Relaxed structures: Zn3Al3Si2TaO14

In Zn3Al3Si2TaO14, every Al atom was replaced by Ga or In. Each began in the structure of Zn3Al3Si2TaO14, and the atoms and the lattice relaxed within its symmetry.

Zn3Ga3Si2TaO14 (P321), unstable to distortion according to a learned potential, relaxed in PBEsol (VASP):
{"group": "P321", "cell": {"a": 7.82, "c": 4.796}, "sites": [["Ga", "3f", 0, 0.266, 0.5], ["O", "2d", "1/3", "2/3", 0.2514], ["O", "6g", 0.0734, 0.8404, 0.2411], ["O", "6g", 0.129, 0.4883, 0.7288], ["Si", "2d", "1/3", "2/3", 0.5841], ["Ta", "1a", 0, 0, 0], ["Zn", "3e", 0, 0.5834, 0]]}

Zn3Ga3Si2TaO14 (P321), unstable to distortion according to a learned potential, relaxed in r2SCAN (VASP):
{"group": "P321", "cell": {"a": 7.829, "c": 4.805}, "sites": [["Ga", "3f", 0, 0.2674, 0.5], ["O", "2d", "1/3", "2/3", 0.2558], ["O", "6g", 0.075, 0.8419, 0.241], ["O", "6g", 0.1297, 0.4896, 0.7277], ["Si", "2d", "1/3", "2/3", 0.5857], ["Ta", "1a", 0, 0, 0], ["Zn", "3e", 0, 0.5836, 0]]}

Zn3In3Si2TaO14 (P321), unstable to distortion according to a learned potential, relaxed in PBEsol (VASP):
{"group": "P321", "cell": {"a": 7.946, "c": 5.13}, "sites": [["In", "3f", 0, 0.2651, 0.5], ["O", "2d", "1/3", "2/3", 0.3195], ["O", "6g", 0.0421, 0.8251, 0.2363], ["O", "6g", 0.1251, 0.4986, 0.7608], ["Si", "2d", "1/3", "2/3", 0.6308], ["Ta", "1a", 0, 0, 0], ["Zn", "3e", 0, 0.5959, 0]]}

Zn3In3Si2TaO14 (P321), unstable to distortion according to a learned potential, relaxed in r2SCAN (VASP):
{"group": "P321", "cell": {"a": 7.945, "c": 5.143}, "sites": [["In", "3f", 0, 0.2657, 0.5], ["O", "2d", "1/3", "2/3", 0.3247], ["O", "6g", 0.0428, 0.8259, 0.2366], ["O", "6g", 0.1258, 0.4992, 0.7604], ["Si", "2d", "1/3", "2/3", 0.6335], ["Ta", "1a", 0, 0, 0], ["Zn", "3e", 0, 0.5963, 0]]}

Zn3Ga3Si2TaO14 (P321), held on the lattice of Zn3Al3Si2TaO14, relaxed in HSE06 (VASP):
{"group": "P321", "cell": {"a": 7.737, "c": 4.742}, "sites": [["Ga", "3f", 0, 0.2648, 0.5], ["O", "2d", "1/3", "2/3", 0.2514], ["O", "6g", 0.072, 0.8394, 0.2427], ["O", "6g", 0.1303, 0.487, 0.728], ["Si", "2d", "1/3", "2/3", 0.5841], ["Ta", "1a", 0, 0, 0], ["Zn", "3e", 0, 0.5828, 0]]}

Zn3Ga3Si2TaO14 (P321), held on the lattice of Zn3Al3Si2TaO14, relaxed in PBEsol (VASP):
{"group": "P321", "cell": {"a": 7.685, "c": 4.758}, "sites": [["Ga", "3f", 0, 0.261, 0.5], ["O", "2d", "1/3", "2/3", 0.2474], ["O", "6g", 0.0669, 0.8338, 0.2436], ["O", "6g", 0.129, 0.4843, 0.7303], ["Si", "2d", "1/3", "2/3", 0.5823], ["Ta", "1a", 0, 0, 0], ["Zn", "3e", 0, 0.5804, 0]]}

Zn3Ga3Si2TaO14 (P321), held on the lattice of Zn3Al3Si2TaO14, relaxed in r2SCAN (VASP):
{"group": "P321", "cell": {"a": 7.721, "c": 4.737}, "sites": [["Ga", "3f", 0, 0.2639, 0.5], ["O", "2d", "1/3", "2/3", 0.2512], ["O", "6g", 0.0699, 0.8364, 0.2432], ["O", "6g", 0.1298, 0.4864, 0.7303], ["Si", "2d", "1/3", "2/3", 0.5851], ["Ta", "1a", 0, 0, 0], ["Zn", "3e", 0, 0.5824, 0]]}
